Relaxed structures from a DFT study of Ge on Ga's site next to a vacancy of N in GaN (P63mc)

They can include metastable forms, forms that only their symmetry keeps from distorting, and reference structures, such as a clean host or a free molecule. Many lattices were held, and may come from another functional. Learned potentials proposed many of the starting structures, and made any amorphous part.

A supercell with the defect (77 Ga, 1 Ge and 77 N atoms), relaxed in r2SCAN:
155
Lattice="11.1438 -2.7574 5.1846 -1.592 -8.2721 10.3692 6.3679 -5.5148 -10.3692" pbc="T T T"
N 7.928 -6.358 -8.411
Ga 6.369 -7.334 -7.777
Ga 4.91 -4.518 -7.698
N 6.37 -7.347 -5.823
N 9.552 -7.349 -5.82
N 12.749 -7.346 -5.822
N 4.771 -4.599 -5.743
Ga 6.373 -9.19 -5.204
Ga 4.778 -6.441 -5.159
Ga 7.962 -6.444 -5.156
Ga 11.151 -6.433 -5.185
N 6.374 -9.191 -3.255
N 9.557 -9.191 -3.234
N 12.746 -9.184 -3.235
N 15.952 -9.115 -3.232
N 4.776 -6.443 -3.208
N 7.965 -6.446 -3.206
N 11.171 -6.44 -3.231
N 3.177 -3.672 -3.206
N 6.367 -3.676 -3.183
Ga 4.77 -10.113 -2.659
Ga 7.958 -10.11 -2.603
Ga 11.152 -10.103 -2.593
Ga 14.351 -10.072 -2.597
Ga 6.368 -7.368 -2.578
Ga 9.568 -7.357 -2.585
Ga 12.779 -7.35 -2.593
Ga 4.769 -4.598 -2.575
Ga 7.962 -4.602 -2.58
N 6.349 -12.858 -0.729
N 4.774 -10.133 -0.728
N 7.953 -10.114 -0.645
N 11.144 -10.105 -0.638
N 14.334 -10.101 -0.645
N 3.185 -7.374 -0.631
N 6.36 -7.375 -0.623
N 9.552 -7.357 -0.633
N 12.743 -7.349 -0.639
N 4.766 -4.599 -0.622
N 7.952 -4.607 -0.629
N 11.145 -4.604 -0.646
N 3.166 -1.825 -0.623
Ga 7.923 -11.953 -0.005
Ga 11.13 -11.944 0.001
Ga 14.32 -11.943 -0.02
Ga 3.201 -9.222 -0.008
Ga 6.346 -9.223 -0.002
Ga 9.544 -9.197 0
Ga 12.739 -9.188 0.001
Ga 4.771 -6.442 0.006
Ga 7.952 -6.448 0.006
Ga 11.145 -6.44 0.001
Ga 14.323 -6.428 0.027
Ga 3.176 -3.668 0.007
Ga 6.363 -3.678 0.003
Ga 9.55 -3.689 -0.015
Ga 1.575 -0.888 -0.004
Ge 4.769 -11.955 0.056
N 14.308 -11.948 1.928
N 9.545 -3.695 1.931
N 9.538 -14.7 1.959
N 7.875 -11.957 1.958
N 11.111 -11.951 1.955
N 3.234 -9.256 1.954
N 6.319 -9.256 1.96
N 9.535 -9.201 1.955
N 12.732 -9.195 1.956
N 1.609 -6.45 1.952
N 7.941 -6.456 1.96
N 4.772 -6.44 1.957
N 11.138 -6.441 1.955
N 3.175 -3.654 1.958
N 6.362 -3.676 1.957
Ga 9.505 -12.864 2.594
Ga 12.72 -12.868 2.581
Ga 7.941 -10.12 2.598
Ga 11.135 -10.112 2.593
Ga 14.324 -10.122 2.598
Ga 3.202 -7.39 2.589
Ga 6.346 -7.389 2.593
Ga 9.544 -7.36 2.593
Ga 12.73 -7.356 2.602
Ga 1.596 -4.599 2.583
Ga 4.767 -4.593 2.591
Ga 7.953 -4.603 2.588
Ga 11.138 -4.596 2.584
Ga 3.16 -1.805 2.595
Ga 6.362 -1.834 2.589
Ga 6.236 -12.79 2.679
Ga 4.775 -10.262 2.68
N 14.34 -15.618 4.45
N 9.549 -12.864 4.547
N 12.74 -12.873 4.537
N 1.598 -10.113 4.545
N 11.145 -10.113 4.546
N 3.188 -7.36 4.54
N 6.373 -7.353 4.548
N 9.554 -7.351 4.546
N 1.597 -4.594 4.532
N 4.78 -4.595 4.545
N 7.971 -4.583 4.545
N 11.143 -4.59 4.54
N 6.376 -12.872 4.632
N 4.777 -10.099 4.633
N 7.96 -10.11 4.554
N 12.734 -7.358 4.554
Ga 12.766 -14.712 5.175
Ga 11.151 -11.956 5.177
Ga 4.775 -11.948 5.243
Ga 7.968 -11.946 5.211
Ga 3.176 -9.185 5.21
Ga 6.378 -9.183 5.211
Ga 9.554 -9.191 5.184
Ga 12.74 -9.2 5.185
Ga 1.597 -6.432 5.163
Ga 4.776 -6.436 5.183
Ga 7.964 -6.424 5.179
Ga 11.145 -6.428 5.181
Ga 3.187 -3.676 5.18
Ga 6.373 -3.673 5.18
Ga 9.563 -3.648 5.174
N 12.818 -14.717 7.137
N 11.161 -11.96 7.132
N 9.558 -9.188 7.136
N 1.597 -6.427 7.112
N 4.775 -6.428 7.137
N 7.97 -6.405 7.134
N 11.15 -6.42 7.135
N 7.969 -11.949 7.159
N 3.173 -9.184 7.161
N 6.375 -9.18 7.159
Ga -0.005 -7.351 7.71
Ga 9.564 -12.873 7.775
Ga 12.757 -12.879 7.775
Ga 1.579 -10.102 7.792
Ga 4.772 -10.101 7.788
Ga 7.964 -10.107 7.78
Ga 11.152 -10.117 7.764
Ga 3.177 -7.342 7.783
Ga 6.373 -7.333 7.775
Ga 9.556 -7.342 7.764
N 4.763 -10.108 9.738
N 7.951 -10.114 9.726
N 11.148 -10.115 9.714
N 3.164 -7.344 9.739
N 6.356 -7.343 9.723
N 9.55 -7.346 9.714
Ga 9.551 -9.191 10.331
Ga 11.144 -11.957 10.352
Ga 3.174 -9.186 10.376
Ga 6.358 -9.184 10.354
N 11.137 -11.959 12.3
N 6.351 -9.185 12.299
N 9.546 -9.193 12.267
Ga 7.952 -10.114 12.89
